Relaxed crystal structures

CaZn7Ta8O28 (C2), relaxed in r2SCANh:
{"group": "C2", "cell": {"a": 13.606, "b": 8.519, "c": 11.264, "beta": 116.65}, "sites": [["Ca", "2a", 0, 0, 0], ["Zn", "2a", 0, 0.3827, 0], ["Zn", "2b", 0, 0.5079, 0.5], ["Zn", "2b", 0, 0.8869, 0.5], ["Zn", "4c", 0.2313, 0.8773, 0.2447], ["Zn", "4c", 0.2348, 0.9996, 0.7439], ["Ta", "4c", 0.0267, 0.2092, 0.7295], ["Ta", "4c", 0.037, 0.648, 0.2339], ["Ta", "4c", 0.2225, 0.6701, 0.539], ["Ta", "4c", 0.2382, 0.192, 0.0253], ["O", "4c", 0.0177, 0.4073, 0.6663], ["O", "4c", 0.0397, 0.696, 0.4029], ["O", "4c", 0.0587, 0.2131, 0.9155], ["O", "4c", 0.06, 0.0479, 0.645], ["O", "4c", 0.0659, 0.8345, 0.1741], ["O", "4c", 0.0914, 0.4855, 0.1646], ["O", "4c", 0.1106, 0.6315, 0.8983], ["O", "4c", 0.1258, 0.1599, 0.3444], ["O", "4c", 0.1785, 0.4856, 0.5887], ["O", "4c", 0.1856, 0.8502, 0.5973], ["O", "4c", 0.1931, 0.0505, 0.1157], ["O", "4c", 0.2076, 0.2163, 0.8364], ["O", "4c", 0.2139, 0.6625, 0.3658], ["O", "4c", 0.2431, 0.8862, 0.9044]]}

Zn2Ta2O7 (C2), no spin, relaxed in r2SCANh:
{"group": "C2", "cell": {"a": 6.692, "b": 8.098, "c": 5.299, "beta": 102.63}, "sites": [["Zn", "2b", 0, 0.5, 0.5], ["Zn", "2b", 0, 0.8819, 0.5], ["Ta", "4c", 0.2482, 0.1717, 0.9093], ["O", "2a", 0, 0.1053, 0], ["O", "4c", 0.0431, 0.7059, 0.7777], ["O", "4c", 0.1654, 0.3753, 0.7963], ["O", "4c", 0.2301, 0.0219, 0.6338]]}

BiZn8Ta7O28 (Cm), relaxed in r2SCANh:
{"group": "Cm", "cell": {"a": 13.893, "b": 8.524, "c": 11.149, "beta": 116.29}, "sites": [["Bi", "2a", 0, 0, 0], ["Zn", "4b", 0.0358, 0.1887, 0.7209], ["Zn", "4b", 0.0437, 0.3149, 0.2244], ["Zn", "4b", 0.2779, 0.1851, 0.4684], ["Zn", "4b", 0.2831, 0.3119, 0.967], ["Ta", "2a", 0.0612, 0, 0.4428], ["Ta", "2a", 0.2526, 0, 0.7478], ["Ta", "2a", 0.2989, 0, 0.1991], ["Ta", "2a", 0.5097, 0, 0.4894], ["Ta", "2a", 0.5533, 0, 0.9456], ["Ta", "2a", 0.761, 0, 0.2411], ["Ta", "2a", 0.8093, 0, 0.6819], ["O", "2a", 0.0731, 0, 0.6202], ["O", "2a", 0.1492, 0, 0.1516], ["O", "2a", 0.2404, 0, 0.5689], ["O", "2a", 0.3339, 0, 0.3924], ["O", "2a", 0.4007, 0, 0.8571], ["O", "2a", 0.4788, 0, 0.2988], ["O", "2a", 0.5806, 0, 0.1325], ["O", "2a", 0.6639, 0, 0.5648], ["O", "2a", 0.7346, 0, 0.055], ["O", "2a", 0.8186, 0, 0.8609], ["O", "2a", 0.9127, 0, 0.3313], ["O", "2a", 0.9948, 0, 0.8145], ["O", "4b", 0.0767, 0.3187, 0.8779], ["O", "4b", 0.0967, 0.1817, 0.3819], ["O", "4b", 0.217, 0.183, 0.8055], ["O", "4b", 0.2334, 0.3229, 0.3127], ["O", "4b", 0.3066, 0.1768, 0.1155], ["O", "4b", 0.3486, 0.3187, 0.6261], ["O", "4b", 0.4557, 0.3031, 0.0589], ["O", "4b", 0.4959, 0.1799, 0.566]]}

Zn8Ta7O24(PO4) (Cm), relaxed in r2SCANh:
{"group": "Cm", "cell": {"a": 13.831, "b": 8.5, "c": 10.974, "beta": 116.84}, "sites": [["Zn", "4b", 0, 0.1823, 0], ["Zn", "4b", 0.0271, 0.3141, 0.5144], ["Zn", "4b", 0.2522, 0.1851, 0.7565], ["Zn", "4b", 0.2579, 0.2952, 0.2395], ["Ta", "2a", 0.0414, 0, 0.748], ["Ta", "2a", 0.2743, 0, 0.4818], ["Ta", "2a", 0.4888, 0, 0.7745], ["Ta", "2a", 0.5495, 0, 0.2196], ["Ta", "2a", 0.7391, 0, 0.5283], ["Ta", "2a", 0.7907, 0, 0.9769], ["Ta", "2a", 0.9734, 0, 0.2965], ["P", "2a", 0.2689, 0, 0.0456], ["O", "2a", 0.0316, 0, 0.9126], ["O", "2a", 0.1202, 0, 0.4159], ["O", "2a", 0.2239, 0, 0.8857], ["O", "2a", 0.3038, 0, 0.676], ["O", "2a", 0.3955, 0, 0.1043], ["O", "2a", 0.4572, 0, 0.5812], ["O", "2a", 0.553, 0, 0.3964], ["O", "2a", 0.6431, 0, 0.8571], ["O", "2a", 0.717, 0, 0.3451], ["O", "2a", 0.7933, 0, 0.1548], ["O", "2a", 0.8908, 0, 0.6254], ["O", "2a", 0.9659, 0, 0.1187], ["O", "4b", 0.0803, 0.1791, 0.6841], ["O", "4b", 0.0819, 0.3161, 0.1552], ["O", "4b", 0.1998, 0.3232, 0.5923], ["O", "4b", 0.2357, 0.1508, 0.0886], ["O", "4b", 0.2825, 0.1792, 0.4003], ["O", "4b", 0.3283, 0.321, 0.9137], ["O", "4b", 0.4391, 0.3135, 0.3549], ["O", "4b", 0.4684, 0.1798, 0.8461]]}

Zn8Ta7VO28 (Cm), no spin, relaxed in r2SCANh:
{"group": "Cm", "cell": {"a": 13.933, "b": 8.493, "c": 11.007, "beta": 116.45}, "sites": [["V", "2a", 0.0392, 0, -0.0001], ["Zn", "4b", 0.0276, 0.1838, 0.7158], ["Zn", "4b", 0.037, 0.3067, 0.2092], ["Zn", "4b", 0.2995, 0.1849, 0.4725], ["Zn", "4b", 0.2789, 0.3177, 0.9629], ["Ta", "2a", 0.055, 0, 0.4428], ["Ta", "2a", 0.2662, 0, 0.737], ["Ta", "2a", 0.328, 0, 0.1844], ["Ta", "2a", 0.5142, 0, 0.4928], ["Ta", "2a", 0.5664, 0, 0.9367], ["Ta", "2a", 0.7552, 0, 0.2535], ["Ta", "2a", 0.8145, 0, 0.7034], ["O", "2a", 0.0841, 0, 0.6342], ["O", "2a", 0.179, 0, 0.0719], ["O", "2a", 0.2367, 0, 0.5446], ["O", "2a", 0.3329, 0, 0.3618], ["O", "2a", 0.4198, 0, 0.8211], ["O", "2a", 0.4977, 0, 0.3109], ["O", "2a", 0.5741, 0, 0.1168], ["O", "2a", 0.6634, 0, 0.5936], ["O", "2a", 0.7431, 0, 0.0734], ["O", "2a", 0.8186, 0, 0.8775], ["O", "2a", 0.9018, 0, 0.3676], ["O", "2a", 0.994, 0, 0.8199], ["O", "4b", 0.1036, 0.3202, 0.874], ["O", "4b", 0.0688, 0.1807, 0.3663], ["O", "4b", 0.2466, 0.1784, 0.8111], ["O", "4b", 0.2204, 0.3154, 0.3127], ["O", "4b", 0.36, 0.1846, 0.1207], ["O", "4b", 0.3469, 0.3192, 0.6361], ["O", "4b", 0.5073, 0.3373, 0.0554], ["O", "4b", 0.4762, 0.1786, 0.5557]]}

HgZn7Ta8O28 (C2), relaxed in r2SCANh:
{"group": "C2", "cell": {"a": 13.566, "b": 8.74, "c": 11.341, "beta": 117.41}, "sites": [["Hg", "2a", 0, 0, 0], ["Zn", "2a", 0, 0.3961, 0], ["Zn", "2b", 0, 0.5135, 0.5], ["Zn", "2b", 0, 0.8884, 0.5], ["Zn", "4c", 0.2323, 0.0092, 0.7315], ["Zn", "4c", 0.238, 0.4043, 0.7555], ["Ta", "4c", 0.0292, 0.7141, 0.2243], ["Ta", "4c", 0.0296, 0.204, 0.7286], ["Ta", "4c", 0.2186, 0.6874, 0.5249], ["Ta", "4c", 0.2313, 0.2365, 0.0302], ["O", "4c", 0.0176, 0.5354, 0.1428], ["O", "4c", 0.0308, 0.698, 0.3933], ["O", "4c", 0.0472, 0.3768, 0.6536], ["O", "4c", 0.0513, 0.2128, 0.9102], ["O", "4c", 0.0615, 0.0296, 0.6597], ["O", "4c", 0.0984, 0.8826, 0.1843], ["O", "4c", 0.1162, 0.7941, 0.8869], ["O", "4c", 0.1279, 0.1905, 0.3632], ["O", "4c", 0.1788, 0.8689, 0.5745], ["O", "4c", 0.1815, 0.5144, 0.5863], ["O", "4c", 0.1848, 0.3847, 0.1125], ["O", "4c", 0.2047, 0.6668, 0.3499], ["O", "4c", 0.2092, 0.2185, 0.847], ["O", "4c", 0.2415, 0.0502, 0.1029]]}

Zn8Ta7NbO28 (Cm), relaxed in r2SCANh:
{"group": "Cm", "cell": {"a": 13.918, "b": 8.492, "c": 11.103, "beta": 116.32}, "sites": [["Zn", "4b", 0, 0.1846, 0], ["Zn", "4b", 0.0034, 0.3138, 0.5018], ["Zn", "4b", 0.2488, 0.3144, 0.2503], ["Zn", "4b", 0.2571, 0.1845, 0.7522], ["Ta", "2a", 0.231, 0, 0.0228], ["Ta", "2a", 0.2807, 0, 0.4711], ["Ta", "2a", 0.4757, 0, 0.7771], ["Ta", "2a", 0.5312, 0, 0.2219], ["Ta", "2a", 0.7212, 0, 0.5301], ["Ta", "2a", 0.7761, 0, 0.9779], ["Ta", "2a", 0.98, 0, 0.2764], ["Nb", "2a", 0.0215, 0, 0.7268], ["O", "2a", 0.0513, 0, 0.9162], ["O", "2a", 0.132, 0, 0.3652], ["O", "2a", 0.2075, 0, 0.8365], ["O", "2a", 0.2965, 0, 0.653], ["O", "2a", 0.3837, 0, 0.1114], ["O", "2a", 0.4613, 0, 0.5961], ["O", "2a", 0.5442, 0, 0.4022], ["O", "2a", 0.6246, 0, 0.8841], ["O", "2a", 0.7103, 0, 0.3503], ["O", "2a", 0.8001, 0, 0.1644], ["O", "2a", 0.8691, 0, 0.6403], ["O", "2a", 0.9566, 0, 0.0902], ["O", "4b", 0.0451, 0.1797, 0.6587], ["O", "4b", 0.0663, 0.3187, 0.1591], ["O", "4b", 0.188, 0.3174, 0.5929], ["O", "4b", 0.2095, 0.181, 0.0946], ["O", "4b", 0.3037, 0.3207, 0.9087], ["O", "4b", 0.3132, 0.1828, 0.4098], ["O", "4b", 0.4422, 0.1808, 0.8412], ["O", "4b", 0.4571, 0.3183, 0.3454]]}

Zn8Ta7O24(AsO4) (Cm), relaxed in r2SCANh:
{"group": "Cm", "cell": {"a": 13.837, "b": 8.507, "c": 11.015, "beta": 116.4}, "sites": [["Zn", "4b", 0, 0.1826, 0], ["Zn", "4b", 0.0208, 0.3136, 0.5121], ["Zn", "4b", 0.2499, 0.186, 0.7557], ["Zn", "4b", 0.2544, 0.3032, 0.2441], ["Ta", "2a", 0.0335, 0, 0.7395], ["Ta", "2a", 0.2726, 0, 0.4813], ["Ta", "2a", 0.485, 0, 0.7747], ["Ta", "2a", 0.5428, 0, 0.2224], ["Ta", "2a", 0.7331, 0, 0.5274], ["Ta", "2a", 0.7863, 0, 0.9766], ["Ta", "2a", 0.9721, 0, 0.2926], ["As", "2a", 0.2532, 0, 0.0417], ["O", "2a", 0.0281, 0, 0.9068], ["O", "2a", 0.1186, 0, 0.4099], ["O", "2a", 0.216, 0, 0.8708], ["O", "2a", 0.3, 0, 0.6729], ["O", "2a", 0.3904, 0, 0.116], ["O", "2a", 0.4542, 0, 0.5825], ["O", "2a", 0.5509, 0, 0.402], ["O", "2a", 0.6387, 0, 0.8597], ["O", "2a", 0.7122, 0, 0.344], ["O", "2a", 0.7919, 0, 0.1557], ["O", "2a", 0.8842, 0, 0.6202], ["O", "2a", 0.9628, 0, 0.1144], ["O", "4b", 0.0725, 0.1801, 0.6779], ["O", "4b", 0.0734, 0.3171, 0.1569], ["O", "4b", 0.1975, 0.3223, 0.5934], ["O", "4b", 0.2141, 0.1677, 0.0825], ["O", "4b", 0.2833, 0.1792, 0.4012], ["O", "4b", 0.3234, 0.3208, 0.9136], ["O", "4b", 0.4377, 0.3146, 0.352], ["O", "4b", 0.4624, 0.1788, 0.8458]]}

MgZn7Ta8O28 (C2), relaxed in r2SCANh:
{"group": "C2", "cell": {"a": 13.705, "b": 8.143, "c": 11.209, "beta": 116.1}, "sites": [["Mg", "2a", 0, 0, 0], ["Zn", "2a", 0, 0.3741, 0], ["Zn", "2b", 0, 0.4924, 0.5], ["Zn", "2b", 0, 0.8723, 0.5], ["Zn", "4c", 0.2496, 0.3729, 0.7502], ["Zn", "4c", 0.25, 0.4918, 0.2502], ["Ta", "4c", 0.022, 0.1632, 0.7259], ["Ta", "4c", 0.0221, 0.6647, 0.2254], ["Ta", "4c", 0.2281, 0.1627, 0.0246], ["Ta", "4c", 0.2281, 0.6637, 0.5239], ["O", "4c", 0.0092, 0.8648, 0.1534], ["O", "4c", 0.0095, 0.3648, 0.6556], ["O", "4c", 0.046, 0.1948, 0.9087], ["O", "4c", 0.0477, 0.6973, 0.4085], ["O", "4c", 0.0813, 0.0121, 0.6488], ["O", "4c", 0.0814, 0.513, 0.1488], ["O", "4c", 0.125, 0.0967, 0.3751], ["O", "4c", 0.125, 0.5971, 0.8749], ["O", "4c", 0.1682, 0.0124, 0.101], ["O", "4c", 0.1687, 0.514, 0.6018], ["O", "4c", 0.2019, 0.1965, 0.8414], ["O", "4c", 0.2027, 0.6973, 0.341], ["O", "4c", 0.2399, 0.3648, 0.0942], ["O", "4c", 0.2412, 0.866, 0.5937]]}

Zn8Ta7SbO28 (Cm), relaxed in r2SCANh:
{"group": "Cm", "cell": {"a": 13.846, "b": 8.526, "c": 11.133, "beta": 116.48}, "sites": [["Zn", "4b", 0, 0.1855, 0], ["Zn", "4b", 0.0064, 0.3106, 0.5018], ["Zn", "4b", 0.2549, 0.3119, 0.2502], ["Zn", "4b", 0.2574, 0.1855, 0.7517], ["Ta", "2a", 0.0167, 0, 0.7262], ["Ta", "2a", 0.2294, 0, 0.0203], ["Ta", "2a", 0.2765, 0, 0.4753], ["Ta", "2a", 0.4794, 0, 0.773], ["Ta", "2a", 0.5319, 0, 0.2175], ["Ta", "2a", 0.7812, 0, 0.9741], ["Ta", "2a", 0.9743, 0, 0.2799], ["Sb", "2a", 0.7152, 0, 0.5265], ["O", "2a", 0.0495, 0, 0.9165], ["O", "2a", 0.1232, 0, 0.3875], ["O", "2a", 0.2037, 0, 0.8336], ["O", "2a", 0.2997, 0, 0.6615], ["O", "2a", 0.3838, 0, 0.1079], ["O", "2a", 0.4565, 0, 0.5874], ["O", "2a", 0.5455, 0, 0.3998], ["O", "2a", 0.632, 0, 0.8648], ["O", "2a", 0.7141, 0, 0.3535], ["O", "2a", 0.7939, 0, 0.1539], ["O", "2a", 0.865, 0, 0.6476], ["O", "2a", 0.9613, 0, 0.1001], ["O", "4b", 0.0401, 0.1786, 0.6555], ["O", "4b", 0.0689, 0.3202, 0.1582], ["O", "4b", 0.1814, 0.3123, 0.5881], ["O", "4b", 0.2098, 0.1812, 0.0918], ["O", "4b", 0.2991, 0.1802, 0.4057], ["O", "4b", 0.3155, 0.3199, 0.9106], ["O", "4b", 0.441, 0.3166, 0.3393], ["O", "4b", 0.4531, 0.1784, 0.8438]]}

CdZn7Ta8O28 (C2), relaxed in r2SCANh:
{"group": "C2", "cell": {"a": 13.62, "b": 8.422, "c": 11.242, "beta": 116.27}, "sites": [["Cd", "2a", 0, 0, 0], ["Zn", "2a", 0, 0.3837, 0], ["Zn", "2b", 0, 0.5122, 0.5], ["Zn", "2b", 0, 0.8919, 0.5], ["Zn", "4c", 0.2289, 0.8816, 0.2451], ["Zn", "4c", 0.2364, 0.0043, 0.7463], ["Ta", "4c", 0.0258, 0.2116, 0.7292], ["Ta", "4c", 0.0349, 0.6511, 0.2338], ["Ta", "4c", 0.2233, 0.6738, 0.5371], ["Ta", "4c", 0.2377, 0.1945, 0.0244], ["O", "4c", 0.0155, 0.414, 0.6678], ["O", "4c", 0.0407, 0.7039, 0.4045], ["O", "4c", 0.0573, 0.2137, 0.9145], ["O", "4c", 0.0617, 0.8406, 0.1715], ["O", "4c", 0.0629, 0.0517, 0.6448], ["O", "4c", 0.0906, 0.4896, 0.1632], ["O", "4c", 0.1122, 0.633, 0.8962], ["O", "4c", 0.1253, 0.1576, 0.3497], ["O", "4c", 0.1772, 0.4896, 0.5882], ["O", "4c", 0.1902, 0.0569, 0.117], ["O", "4c", 0.1919, 0.8563, 0.599], ["O", "4c", 0.2066, 0.2223, 0.8363], ["O", "4c", 0.2117, 0.6709, 0.3617], ["O", "4c", 0.2443, 0.893, 0.9084]]}

CdZn7Ta8O28 (C2), no spin, relaxed in r2SCANh:
{"group": "C2", "cell": {"a": 13.67, "b": 8.737, "c": 11.361, "beta": 118.65}, "sites": [["Cd", "2a", 0, 0.0272, 0], ["Zn", "2a", 0, 0.4093, 0], ["Zn", "2b", 0, 0.5124, 0.5], ["Zn", "2b", 0, 0.8822, 0.5], ["Zn", "4c", 0.2483, -0.0012, 0.7309], ["Zn", "4c", 0.252, 0.405, 0.7678], ["Ta", "4c", 0.0287, 0.719, 0.2274], ["Ta", "4c", 0.0301, 0.1846, 0.7173], ["Ta", "4c", 0.2295, 0.6635, 0.5311], ["Ta", "4c", 0.2245, 0.2423, 0.0247], ["O", "4c", 0.0104, 0.5404, 0.1442], ["O", "4c", 0.0438, 0.7147, 0.4077], ["O", "4c", 0.0095, 0.3631, 0.6347], ["O", "4c", 0.0436, 0.207, 0.8947], ["O", "4c", 0.0848, 0.0248, 0.6497], ["O", "4c", 0.0879, 0.871, 0.1636], ["O", "4c", 0.1225, 0.7941, 0.8734], ["O", "4c", 0.119, 0.1037, 0.3732], ["O", "4c", 0.2395, 0.8541, 0.5945], ["O", "4c", 0.1726, 0.5228, 0.6073], ["O", "4c", 0.172, 0.3892, 0.101], ["O", "4c", 0.2018, 0.6673, 0.3481], ["O", "4c", 0.2041, 0.2325, 0.8426], ["O", "4c", 0.2244, 0.053, 0.0883]]}
